Relaxed structures from a DFT study of an N vacancy near the interface of Si3N4 on the polar faces of GaN

They can include metastable forms and reference structures, such as a clean host or a free molecule. Learned potentials proposed many of the starting structures, and made any amorphous part.

A periodic cell (Ga75H21N145Si50, net moment 1 μB), relaxed in HSE06:
291
Lattice="11.4786 0 0 -0.4415 11.4701 0 -0.2932 -0.2245 23.9293" pbc="T T T"
H 7.25 10.283 0.024
N 10.158 1.235 0.445
N 0.009 6.607 0.607
N 9.172 4.401 0.686
N 6.988 1.966 0.813
N 3.838 2.721 0.835
N 0.755 3.569 0.833
N 6.123 4.986 0.764
N 2.155 8.851 0.848
N 10.53 9.629 0.799
N 4.298 11.091 0.764
N 1.681 0.431 0.856
N 3.045 5.78 0.891
N 8.299 7.357 0.938
N 5.259 8.081 0.9
N 7.413 10.402 1.011
Ga 8.733 2.499 1.251
Ga 9.227 10.972 1.32
Ga 6.524 0.27 1.443
Ga 3.372 0.904 1.445
Ga 0.401 1.684 1.356
Ga 5.688 3.176 1.408
Ga 10.937 4.861 1.436
Ga 4.744 6.264 1.42
Ga 1.772 7.029 1.393
Ga 10.123 7.838 1.379
Ga 0.835 10.18 1.393
Ga 2.575 4.084 1.468
Ga 7.838 5.56 1.46
Ga 3.906 9.34 1.484
Ga 6.992 8.615 1.565
N 0.35 1.741 3.335
N 8.792 2.503 3.27
N 10.098 7.845 3.333
N 9.214 10.937 3.3
N 6.527 0.193 3.397
N 3.472 0.946 3.398
N 5.649 3.26 3.368
N 2.563 3.998 3.41
N 10.959 4.824 3.353
N 7.87 5.547 3.381
N 4.81 6.315 3.39
N 1.685 7.086 3.372
N 3.903 9.364 3.407
N 0.808 10.121 3.367
N 6.996 8.611 3.468
Ga 1.678 0.45 3.98
Ga 10.087 1.236 3.99
Ga 7.007 1.993 3.953
Ga 3.897 2.731 4.025
Ga 0.797 3.505 4.002
Ga 9.202 4.263 3.987
Ga 6.097 5.028 4.021
Ga 3.02 5.802 3.985
Ga -0.059 6.595 4.025
Ga 8.342 7.331 4.024
Ga 2.117 8.861 4.024
Ga 10.525 9.647 3.982
Ga 7.45 10.426 4.006
Ga 5.221 8.083 4.057
Ga 4.339 11.155 4.051
N 7.003 1.982 5.926
N 9.209 4.27 5.937
N 3.019 5.8 5.95
N 10.524 9.644 5.94
N 1.684 0.453 5.955
N 10.088 1.22 5.955
N 3.899 2.738 5.975
N 0.805 3.505 5.956
N 6.111 5.029 5.962
N -0.072 6.577 5.97
N 8.337 7.34 5.963
N 5.222 8.092 5.991
N 2.127 8.872 5.971
N 7.449 10.41 5.958
N 4.339 11.155 5.995
Ga 6.555 0.205 6.594
Ga 3.442 0.96 6.615
Ga 0.376 1.725 6.619
Ga 8.757 2.487 6.583
Ga 5.67 3.239 6.587
Ga 2.574 4.018 6.596
Ga 10.975 4.783 6.591
Ga 7.879 5.548 6.565
Ga 4.781 6.296 6.598
Ga 1.709 7.081 6.591
Ga 10.098 7.874 6.602
Ga 6.998 8.621 6.575
Ga 3.891 9.367 6.61
Ga 0.805 10.148 6.616
Ga 9.21 10.908 6.608
N 8.755 2.491 8.536
N 5.665 3.232 8.539
N 10.989 4.784 8.542
N 7.876 5.56 8.501
N 4.788 6.283 8.544
N 1.715 7.083 8.533
N 6.993 8.622 8.519
N 3.891 9.35 8.549
N 6.545 0.189 8.556
N 3.444 0.959 8.57
N 0.386 1.72 8.591
N 2.575 4.012 8.554
N 10.105 7.899 8.551
N 0.814 10.142 8.587
N 9.21 10.902 8.568
Ga 9.201 4.295 9.124
Ga -0.056 6.595 9.133
Ga 8.33 7.349 9.118
Ga 5.233 8.076 9.139
Ga 10.083 1.221 9.186
Ga 6.989 1.972 9.183
Ga 3.897 2.743 9.207
Ga 0.831 3.507 9.232
Ga 6.125 5.011 9.155
Ga 3.013 5.794 9.191
Ga 2.132 8.855 9.216
Ga 7.439 10.391 9.184
Ga 4.317 11.135 9.171
Ga 1.706 0.435 9.275
Ga 10.544 9.674 9.278
N 9.197 4.335 11.049
N 8.342 7.37 11.032
N 10.06 1.234 11.125
N 6.142 4.975 11.107
N 3.007 5.795 11.135
N -0.059 6.627 11.053
N 5.248 8.038 11.077
N 4.278 11.083 11.106
N 6.99 1.952 11.151
N 3.898 2.747 11.16
N 0.826 3.518 11.227
N 2.147 8.828 11.174
N 7.426 10.385 11.153
N 1.719 0.418 11.255
N 10.554 9.736 11.31
Ga 10.962 4.859 11.641
Ga 6.474 0.148 11.712
Ga 8.772 2.556 11.684
Ga 7.87 5.618 11.713
Ga 4.797 6.243 11.701
Ga 10.089 7.89 11.72
Ga 7 8.578 11.706
Ga 3.933 9.273 11.745
Ga 0.35 1.7 11.834
Ga 5.665 3.208 11.771
Ga 1.679 7.045 11.802
Ga 3.491 0.955 11.851
Ga 2.604 4.042 11.902
Ga 9.125 10.991 11.853
Ga 0.929 10.097 12.002
H 3.756 1.109 13.439
H 0.204 1.485 13.374
N 6.092 -0.018 13.543
N 8.948 2.936 13.535
N 10.8 5.19 13.576
N 8.091 5.77 13.63
N 5.014 6.085 13.597
N 10 7.812 13.617
N 6.992 8.267 13.6
N 1.408 7.124 13.721
N 4.066 8.663 13.741
N 2.947 4.25 13.774
N 9.016 -0.029 13.921
N 5.57 3.116 13.865
H -0.015 4.523 13.998
N 1.571 9.802 13.96
H 6.539 3.365 14.091
Si 9.156 4.56 14.062
H 4.274 9.598 14.12
Si -0.21 6.83 14.232
Si 8.413 7.408 14.155
Si 5.503 7.59 14.193
Si 4.542 4.632 14.346
H 0.439 2.621 14.419
Si 2.39 8.327 14.473
H 9.309 10.95 14.471
Si 5.592 1.316 14.574
Si 6.949 11.158 14.611
Si 8.827 1.69 14.686
N 0.54 3.359 15.119
Si 2.169 3.866 15.236
N 7.251 1.357 15.26
Si 0.919 10.584 15.263
N 1.524 0.794 15.5
N 9.2 4.294 15.723
N 10.701 10.606 15.714
N 3.368 2.724 15.834
N 4.657 0.447 15.904
N 10.091 1.781 15.871
N 5.711 7.634 15.904
N 8.496 7.857 15.871
N 6.591 10.163 15.927
N -0.383 6.778 15.98
Si 10.592 3.395 16.131
N 4.675 4.834 16.073
N 2.808 8.03 16.164
Si -0.096 0.78 16.27
Si 3.024 1.165 16.28
H 9.037 5.071 16.346
N 1.925 5.217 16.345
Si 7.052 8.581 16.442
Si 9.856 7.599 16.897
Si 4.385 7.918 16.885
N 1.351 10.057 16.91
Si 5.279 10.86 16.922
H 6.417 2.077 17.049
Si 4.517 3.35 16.971
Si 0.428 5.64 17.072
Si 3.404 5.398 17.175
Si -0.294 10.21 17.339
N 4.264 9.556 17.531
N 11.058 4.123 17.569
Si 2.535 9.143 17.618
N 5.68 2.368 17.695
H 7.006 6.098 17.819
N 2.595 1.363 17.922
N -0.117 0.338 18.007
N 10.438 8.881 17.986
N 9.571 6.474 18.132
N 4.039 6.698 18.076
N 6.845 0.127 18.167
N 3.476 4.017 18.188
N 7.115 8.777 18.153
H 2.065 0.62 18.346
Si 8.083 6.056 18.829
Si 2.682 2.734 18.936
Si 7.382 10.378 18.872
Si 10.1 3.929 19.04
Si 5.905 1.313 19.133
N 9.683 2.245 19.148
H 8.685 2.227 19.323
N 2.071 8.836 19.339
Si 10.388 0.705 19.418
N 8.422 4.481 19.39
Si 10.827 6.674 19.386
N 9.001 10.688 19.478
Si 6.521 8.132 19.713
Si 10.134 9.316 19.675
Si 4.23 6.334 19.794
N 5.002 -0.044 19.946
N 1.336 3.047 19.989
N -0.413 5.064 19.959
N 3.865 2.301 20.085
N 5.395 4.951 20.167
N 2.464 5.949 20.23
Si 1.436 7.367 20.15
N 4.9 7.952 20.242
N 6.432 2.542 20.327
N 7.527 6.879 20.255
N 6.661 9.763 20.312
Si 7.109 4.135 20.427
N 9.913 7.811 20.367
N 2.16 0.354 20.495
Si 1.156 4.689 20.608
N 0 9.924 20.602
Si 1.733 10.103 20.561
Si 4.912 3.395 20.741
Si 3.796 0.752 20.792
Si 4.802 9.765 20.784
Si 1.144 1.62 21.062
H -0.36 10.727 21.134
N 11.011 0.933 21.157
Si 8.715 7.39 21.488
N 3.156 9.914 21.64
H 0.172 8.339 21.825
N 0.742 7.495 21.873
Si 7.27 10.1 21.917
N 8.38 0.292 22.139
N 7.354 4.346 22.174
N 0.76 4.853 22.318
N 8.193 8.75 22.348
N 4.518 3.645 22.401
N 9.558 6.029 22.377
N 5.538 10.164 22.389
H 7.577 0.833 22.478
N 4.084 0.955 22.469
Si 9.818 1.263 22.509
N 1.683 2.321 22.546
N 10.119 3.043 22.517
H 5.463 6.134 22.576
Si -0.17 6.254 22.731
Si 8.965 4.407 22.841
Si 5.777 4.739 22.943
Si 4.059 10.84 22.943
Si 3.432 2.419 23.043
Si 0.379 3.371 23.038
H 10.156 9.38 23.711
H 5.009 7.903 23.812
H 1.888 8.589 23.756
H 7.961 7.295 23.859

A periodic cell (Ga75H21N145Si50, charge -1), relaxed in HSE06:
291
Lattice="11.4786 0 0 -0.4415 11.4701 0 -0.2932 -0.2245 23.9293" pbc="T T T"
H 7.231 10.301 0.019
N 10.159 1.236 0.444
N 0.005 6.599 0.634
N 9.175 4.399 0.689
N 6.988 1.967 0.824
N 3.839 2.721 0.838
N 0.756 3.569 0.838
N 6.125 4.987 0.761
N 10.528 9.626 0.8
N 4.301 11.09 0.766
N 1.68 0.429 0.866
N 3.045 5.779 0.907
N 8.298 7.357 0.933
N 5.257 8.08 0.897
N 2.154 8.848 0.854
N 7.411 10.404 1.007
Ga 8.736 2.499 1.242
Ga 9.226 10.973 1.31
Ga 6.522 0.27 1.442
Ga 3.375 0.903 1.439
Ga 0.4 1.684 1.35
Ga 5.688 3.179 1.403
Ga 10.936 4.859 1.439
Ga 4.747 6.262 1.415
Ga 1.768 7.027 1.397
Ga 10.122 7.834 1.379
Ga 0.833 10.176 1.389
Ga 2.573 4.08 1.468
Ga 7.841 5.559 1.454
Ga 3.904 9.339 1.478
Ga 6.993 8.615 1.555
N 0.348 1.739 3.336
N 8.791 2.502 3.271
N 10.095 7.844 3.336
N 9.212 10.936 3.297
N 6.526 0.192 3.399
N 3.471 0.945 3.397
N 5.648 3.261 3.369
N 2.562 3.995 3.414
N 10.957 4.821 3.36
N 7.869 5.547 3.38
N 4.811 6.315 3.389
N 1.684 7.084 3.38
N 3.902 9.363 3.405
N 0.805 10.119 3.368
N 6.995 8.61 3.462
Ga 7.006 1.993 3.948
Ga 1.677 0.448 3.974
Ga 10.085 1.234 3.987
Ga 3.896 2.729 4.023
Ga 0.796 3.502 4.002
Ga 9.2 4.261 3.986
Ga 6.097 5.027 4.018
Ga 3.02 5.8 3.981
Ga -0.062 6.593 4.025
Ga 8.339 7.331 4.021
Ga 2.116 8.86 4.022
Ga 10.522 9.646 3.979
Ga 7.449 10.425 4.002
Ga 4.337 11.153 4.049
Ga 5.22 8.083 4.052
N 7 1.981 5.925
N 9.205 4.269 5.937
N 3.017 5.798 5.949
N 10.52 9.643 5.938
N 1.682 0.452 5.953
N 10.086 1.218 5.953
N 3.897 2.736 5.975
N 0.803 3.503 5.957
N 6.108 5.027 5.96
N -0.074 6.576 5.971
N 8.333 7.339 5.961
N 5.219 8.091 5.988
N 2.125 8.871 5.971
N 7.447 10.409 5.955
N 4.337 11.153 5.994
Ga 6.552 0.204 6.593
Ga 3.44 0.958 6.616
Ga 0.374 1.723 6.618
Ga 8.754 2.485 6.582
Ga 5.668 3.237 6.587
Ga 2.572 4.016 6.597
Ga 10.972 4.78 6.59
Ga 7.875 5.546 6.564
Ga 4.778 6.294 6.597
Ga 1.707 7.079 6.59
Ga 10.094 7.873 6.6
Ga 6.995 8.621 6.574
Ga 3.888 9.366 6.609
Ga 0.803 10.147 6.614
Ga 9.207 10.906 6.607
N 8.751 2.489 8.534
N 5.662 3.231 8.538
N 10.986 4.781 8.539
N 7.872 5.558 8.498
N 4.784 6.282 8.543
N 1.713 7.081 8.53
N 10.101 7.898 8.547
N 6.988 8.622 8.516
N 3.887 9.35 8.547
N 6.541 0.188 8.555
N 3.441 0.957 8.57
N 0.382 1.718 8.589
N 2.572 4.01 8.553
N 0.81 10.14 8.583
N 9.206 10.901 8.566
Ga 9.198 4.294 9.124
Ga -0.059 6.593 9.13
Ga 8.325 7.347 9.114
Ga 5.228 8.075 9.14
Ga 10.079 1.219 9.188
Ga 6.985 1.972 9.186
Ga 3.893 2.741 9.212
Ga 0.828 3.504 9.235
Ga 6.122 5.009 9.159
Ga 3.009 5.792 9.194
Ga 2.128 8.853 9.217
Ga 7.435 10.391 9.188
Ga 4.314 11.133 9.175
Ga 1.701 0.432 9.275
Ga 10.54 9.674 9.279
N 9.192 4.333 11.043
N -0.063 6.624 11.045
N 8.334 7.368 11.024
N 10.054 1.232 11.124
N 6.137 4.973 11.108
N 3.002 5.793 11.134
N 5.241 8.036 11.074
N 4.275 11.081 11.109
N 1.712 0.413 11.247
N 6.985 1.953 11.151
N 3.894 2.745 11.162
N 0.824 3.514 11.226
N 2.143 8.827 11.17
N 7.42 10.386 11.155
N 10.549 9.736 11.305
Ga 10.957 4.856 11.644
Ga 6.469 0.15 11.72
Ga 8.768 2.557 11.688
Ga 7.868 5.617 11.717
Ga 4.792 6.241 11.707
Ga 10.083 7.887 11.713
Ga 6.993 8.575 11.704
Ga 0.346 1.696 11.835
Ga 5.66 3.207 11.781
Ga 1.672 7.044 11.805
Ga 3.927 9.27 11.752
Ga 3.481 0.951 11.857
Ga 2.601 4.041 11.914
Ga 9.12 10.99 11.863
Ga 0.925 10.093 12.011
H 3.708 1.095 13.436
H 0.205 1.467 13.371
N 8.943 2.939 13.533
N 6.097 0.006 13.552
N 10.794 5.185 13.563
N 8.087 5.771 13.628
N 5.012 6.086 13.599
N 9.99 7.814 13.597
N 6.983 8.266 13.59
N 1.397 7.128 13.713
N 4.06 8.664 13.737
N 2.947 4.255 13.779
N 9.02 -0.027 13.923
N 5.572 3.119 13.873
H -0.023 4.521 14
N 1.57 9.806 13.957
H 6.54 3.375 14.093
Si 9.156 4.564 14.068
H 4.263 9.595 14.127
Si -0.225 6.827 14.235
Si 8.408 7.414 14.153
Si 5.499 7.592 14.196
H 0.456 2.611 14.427
Si 4.536 4.637 14.36
Si 2.38 8.322 14.478
H 9.314 10.953 14.476
Si 5.612 1.331 14.6
Si 6.954 11.166 14.62
Si 8.84 1.7 14.694
N 0.542 3.368 15.105
N 7.267 1.364 15.276
Si 2.158 3.894 15.251
Si 0.926 10.588 15.267
N 1.529 0.799 15.505
N 9.2 4.292 15.724
N 10.706 10.611 15.707
N 3.367 2.74 15.841
N 4.665 0.463 15.912
N 10.103 1.789 15.872
N -0.408 6.769 15.948
N 5.706 7.642 15.903
N 8.487 7.874 15.855
N 6.589 10.168 15.928
Si 10.609 3.413 16.139
N 4.671 4.847 16.083
N 2.81 8.033 16.161
Si -0.093 0.78 16.281
Si 3.025 1.181 16.287
H 9.058 5.069 16.355
N 1.912 5.231 16.354
Si 7.05 8.583 16.445
Si 9.847 7.575 16.881
Si 4.381 7.919 16.89
N 1.356 10.053 16.908
Si 5.28 10.861 16.931
Si 4.514 3.366 16.985
H 6.408 2.082 17.055
Si 3.381 5.409 17.184
Si 0.43 5.716 17.167
Si -0.294 10.194 17.33
N 4.263 9.56 17.53
N 11.057 4.114 17.574
Si 2.529 9.138 17.639
N 5.678 2.375 17.707
N 2.592 1.372 17.928
H 6.954 6.098 17.872
N -0.117 0.319 18.006
N 10.45 8.86 17.97
N 9.527 6.465 18.106
N 4.033 6.705 18.084
N 6.855 0.132 18.174
N 3.474 4.028 18.203
N 7.108 8.779 18.154
H 2.057 0.628 18.346
H 8.732 2.185 18.81
Si 8.077 6.052 18.836
Si 2.679 2.743 18.946
Si 7.392 10.372 18.876
Si 10.109 3.928 19.042
Si 5.91 1.312 19.144
N 9.681 2.23 19.162
Si 10.958 6.642 19.256
Si 10.385 0.694 19.42
N 8.414 4.465 19.375
N 2.09 8.845 19.356
N 9.012 10.668 19.474
Si 6.531 8.124 19.718
Si 10.151 9.277 19.667
Si 4.225 6.336 19.807
N 5.008 -0.044 19.951
N 1.343 3.053 20.004
N -0.423 5.051 19.979
N 3.862 2.303 20.093
N 5.402 4.951 20.179
Si 1.414 7.371 20.224
N 4.908 7.953 20.249
N 6.421 2.533 20.344
N 2.486 5.963 20.279
N 7.535 6.879 20.271
N 9.953 7.765 20.323
N 6.665 9.76 20.316
Si 7.123 4.111 20.424
N 2.165 0.356 20.505
Si 1.15 4.709 20.61
N 0.006 9.921 20.597
Si 1.738 10.103 20.559
Si 4.91 3.399 20.743
Si 3.801 0.752 20.796
Si 4.812 9.76 20.787
Si 1.15 1.627 21.062
H -0.361 10.717 21.129
N 11.016 0.944 21.151
Si 8.763 7.392 21.455
N 3.168 9.919 21.647
H 0.186 8.369 21.917
Si 7.296 10.095 21.911
N 0.772 7.538 21.989
N 8.389 0.293 22.133
N 7.364 4.335 22.176
N 0.768 4.866 22.334
N 8.244 8.76 22.33
H 7.575 0.845 22.418
N 4.521 3.647 22.409
N 9.566 6.035 22.398
N 5.555 10.162 22.396
N 4.092 0.957 22.475
Si 9.822 1.272 22.491
N 10.127 3.047 22.525
N 1.685 2.321 22.555
H 5.478 6.138 22.579
Si -0.164 6.268 22.746
Si 8.975 4.416 22.837
Si 5.787 4.739 22.933
Si 4.07 10.839 22.939
Si 3.435 2.421 23.042
Si 0.384 3.381 23.038
H 10.144 9.369 23.712
H 5.006 7.903 23.809
H 1.866 8.564 23.76
H 7.975 7.289 23.851

A periodic cell (Ga75H21N145Si50, charge -1), relaxed in HSE06:
291
Lattice="11.4786 0 0 -0.4415 11.4701 0 -0.2932 -0.2245 23.9293" pbc="T T T"
H 7.369 10.119 0.033
N 10.136 1.203 0.44
N 9.126 4.348 0.707
N 4.253 11.047 0.724
N 6.956 1.926 0.811
N 3.811 2.686 0.824
N 0.725 3.522 0.844
N 6.091 4.953 0.771
N -0.083 6.498 0.76
N 10.5 9.577 0.84
N 1.65 0.383 0.868
N 3.008 5.745 0.933
N 5.233 8.045 0.905
N 2.106 8.792 0.865
N 8.264 7.316 0.99
N 7.401 10.354 1.014
Ga 8.703 2.454 1.243
Ga 0.378 1.646 1.348
Ga 9.214 10.935 1.324
Ga 6.494 0.213 1.39
Ga 3.345 0.867 1.427
Ga 5.658 3.139 1.4
Ga 4.711 6.232 1.426
Ga 1.71 6.981 1.415
Ga 10.092 7.789 1.437
Ga 3.855 9.294 1.449
Ga 0.81 10.126 1.4
Ga 2.541 4.042 1.473
Ga 10.889 4.781 1.489
Ga 7.807 5.517 1.481
Ga 6.959 8.576 1.59
N 0.334 1.709 3.341
N 8.77 2.469 3.274
N 9.2 10.911 3.311
N 6.509 0.156 3.369
N 3.457 0.917 3.389
N 5.632 3.232 3.367
N 2.544 3.961 3.422
N 10.932 4.771 3.405
N 7.851 5.514 3.405
N 4.793 6.287 3.4
N 1.662 7.05 3.406
N 10.072 7.818 3.386
N 3.881 9.334 3.39
N 0.789 10.092 3.385
N 6.974 8.583 3.491
Ga 6.987 1.955 3.934
Ga 1.664 0.421 3.973
Ga 10.072 1.209 3.992
Ga 3.882 2.699 4.021
Ga 0.782 3.466 4.018
Ga 9.175 4.224 4.009
Ga 6.077 4.998 4.026
Ga 3.002 5.77 3.984
Ga -0.082 6.557 4.042
Ga 8.318 7.302 4.044
Ga 2.101 8.832 4.022
Ga 10.508 9.623 3.997
Ga 7.434 10.403 4.001
Ga 4.325 11.122 4.031
Ga 5.195 8.06 4.057
N 6.997 1.963 5.919
N 1.68 0.439 5.956
N 10.083 1.206 5.961
N 3.896 2.72 5.975
N 0.801 3.487 5.973
N 9.197 4.252 5.958
N 6.104 5.011 5.969
N 3.015 5.78 5.956
N -0.081 6.558 5.989
N 8.326 7.323 5.982
N 5.213 8.078 5.995
N 2.122 8.857 5.976
N 10.516 9.631 5.956
N 7.444 10.398 5.958
N 4.336 11.138 5.984
Ga 6.549 0.191 6.589
Ga 3.44 0.942 6.607
Ga 0.372 1.709 6.622
Ga 8.749 2.469 6.587
Ga 5.668 3.221 6.584
Ga 2.572 4.001 6.598
Ga 10.968 4.764 6.599
Ga 7.87 5.532 6.577
Ga 4.775 6.281 6.597
Ga 1.704 7.065 6.588
Ga 10.091 7.86 6.607
Ga 6.991 8.611 6.576
Ga 3.886 9.355 6.607
Ga 0.802 10.135 6.614
Ga 9.204 10.897 6.612
N 8.762 2.492 8.541
N 5.676 3.229 8.537
N 7.883 5.559 8.513
N 4.797 6.282 8.545
N 1.722 7.08 8.531
N 7.003 8.624 8.522
N 3.901 9.351 8.547
N 6.553 0.189 8.555
N 3.452 0.954 8.563
N 0.391 1.72 8.595
N 2.584 4.01 8.556
N 10.995 4.782 8.551
N 10.111 7.898 8.556
N 0.819 10.142 8.586
N 9.216 10.906 8.573
Ga 9.21 4.296 9.134
Ga -0.049 6.596 9.133
Ga 8.339 7.35 9.123
Ga 5.244 8.077 9.135
Ga 10.09 1.225 9.193
Ga 7 1.973 9.185
Ga 3.907 2.738 9.197
Ga 0.839 3.508 9.234
Ga 6.133 5.01 9.158
Ga 3.022 5.796 9.185
Ga 2.141 8.854 9.205
Ga 7.448 10.395 9.188
Ga 4.327 11.137 9.168
Ga 1.713 0.437 9.267
Ga 10.549 9.675 9.277
N 8.364 7.381 11.038
N 10.076 1.257 11.131
N 3.921 2.751 11.145
N 9.218 4.352 11.059
N 6.161 4.987 11.11
N 3.028 5.813 11.126
N -0.042 6.644 11.052
N 5.276 8.052 11.07
N 4.303 11.098 11.104
N 1.732 0.436 11.24
N 7.016 1.968 11.151
N 0.848 3.537 11.229
N 2.169 8.841 11.157
N 7.449 10.403 11.16
N 10.568 9.751 11.307
Ga 6.496 0.167 11.715
Ga 8.793 2.579 11.705
Ga 10.985 4.879 11.653
Ga 7.89 5.632 11.727
Ga 4.817 6.261 11.698
Ga 10.111 7.904 11.731
Ga 7.027 8.594 11.707
Ga 3.956 9.288 11.724
Ga 3.504 0.965 11.848
Ga 0.371 1.72 11.834
Ga 5.683 3.217 11.761
Ga 1.697 7.062 11.793
Ga 2.638 4.054 11.883
Ga 9.149 11.015 11.862
Ga 0.947 10.115 11.977
H 3.746 1.114 13.423
H 0.221 1.52 13.373
N 6.15 0.042 13.552
N 8.974 2.991 13.554
N 10.838 5.237 13.584
N 8.123 5.8 13.641
N 5.055 6.125 13.59
N 10.032 7.846 13.631
N 7.035 8.301 13.601
N 3.026 4.271 13.735
N 1.437 7.174 13.708
N 4.103 8.714 13.705
N 5.63 3.142 13.846
N 9.072 0.039 13.932
N 1.584 9.862 13.905
H 6.605 3.386 14.05
H 0.025 4.571 14.009
Si 9.203 4.608 14.087
H 4.316 9.647 14.087
Si 8.449 7.436 14.172
Si 5.54 7.632 14.182
Si 4.614 4.657 14.332
Si -0.171 6.878 14.261
H 0.476 2.672 14.448
Si 2.42 8.392 14.427
H 9.366 11.015 14.487
Si 5.654 1.367 14.588
Si 7.012 11.215 14.616
Si 8.887 1.759 14.721
N 0.603 3.436 15.111
Si 2.237 3.914 15.192
Si 0.911 10.672 15.184
N 7.307 1.405 15.285
N 1.541 0.876 15.449
N 10.701 10.694 15.672
N 3.424 2.76 15.796
N 9.28 4.382 15.756
N 4.699 0.499 15.891
N 10.155 1.904 15.899
N 5.748 7.681 15.89
N 8.538 7.855 15.895
N 6.663 10.204 15.919
N -0.301 6.856 16.015
N 4.778 4.841 16.058
N 2.86 8.122 16.099
Si 10.699 3.526 16.179
N 2.052 5.289 16.244
Si -0.062 0.856 16.268
Si 3.04 1.216 16.256
H 9.104 5.178 16.349
Si 7.099 8.612 16.442
N 1.359 10.144 16.793
Si 9.906 7.616 16.941
Si 4.42 7.973 16.864
Si 5.34 10.914 16.897
Si 4.561 3.363 16.957
H 6.461 2.104 17.054
Si 3.495 5.42 17.131
Si 0.674 5.828 17.117
Si -0.276 10.258 17.293
Si 2.581 9.271 17.461
N 4.312 9.626 17.469
N -0.284 4.295 17.598
N 5.717 2.391 17.692
H 7.067 6.145 17.808
N 2.577 1.443 17.887
N -0.09 0.373 17.982
N 4.075 6.737 18.038
N 10.448 8.945 17.97
N 6.877 0.169 18.16
N 3.511 4.047 18.15
N 9.626 6.547 18.233
N 7.134 8.81 18.15
H 2.077 0.69 18.335
H 8.762 2.308 18.917
Si 2.672 2.806 18.93
Si 8.111 6.092 18.852
Si 7.397 10.413 18.872
Si 10.172 4.029 19.04
Si 5.914 1.335 19.129
N 9.762 2.328 19.079
Si 1.445 7.165 19.141
N 2.056 8.84 19.069
Si 10.406 0.763 19.389
N 8.44 4.509 19.394
N 9.006 10.752 19.451
Si 10.752 6.777 19.63
Si 6.528 8.156 19.704
Si 10.122 9.372 19.656
Si 4.211 6.367 19.778
N 5.002 -0.019 19.905
N 1.338 3.127 20.008
N -0.421 5.141 20.042
N 3.848 2.316 20.066
N 2.426 5.993 20.099
N 5.371 4.972 20.169
N 4.899 7.984 20.2
N 6.418 2.562 20.32
N 7.507 6.894 20.271
N 6.669 9.789 20.302
N 2.14 0.338 20.437
Si 7.112 4.145 20.422
Si 1.724 10.02 20.448
N 9.822 7.937 20.472
N 0.014 9.936 20.508
Si 3.765 0.745 20.746
Si 4.896 3.407 20.732
Si 1.158 4.802 20.687
Si 4.789 9.781 20.737
Si 1.147 1.64 21.029
N 11.003 0.966 21.123
H -0.296 10.738 21.065
N 3.14 9.902 21.527
Si 8.636 7.419 21.569
Si 7.208 10.123 21.93
H -0.003 8.419 22.004
N 8.354 0.305 22.129
N 7.318 4.325 22.178
N 0.535 7.63 22.323
N 4.032 0.936 22.435
N 4.491 3.632 22.396
N 0.723 4.904 22.393
N 9.464 6.033 22.445
N 8.054 8.749 22.429
N 5.486 10.183 22.352
H 7.559 0.865 22.452
Si 9.803 1.268 22.489
N 1.657 2.325 22.536
N 10.092 3.045 22.527
H 5.435 6.119 22.595
Si 8.922 4.398 22.862
Si 5.75 4.719 22.947
Si -0.266 6.312 22.869
Si 3.996 10.816 22.893
Si 3.4 2.402 23.026
Si 0.356 3.388 23.042
H 5.001 7.858 23.817
H 1.691 8.442 23.767
H 10.187 9.289 23.751
H 7.938 7.247 23.911
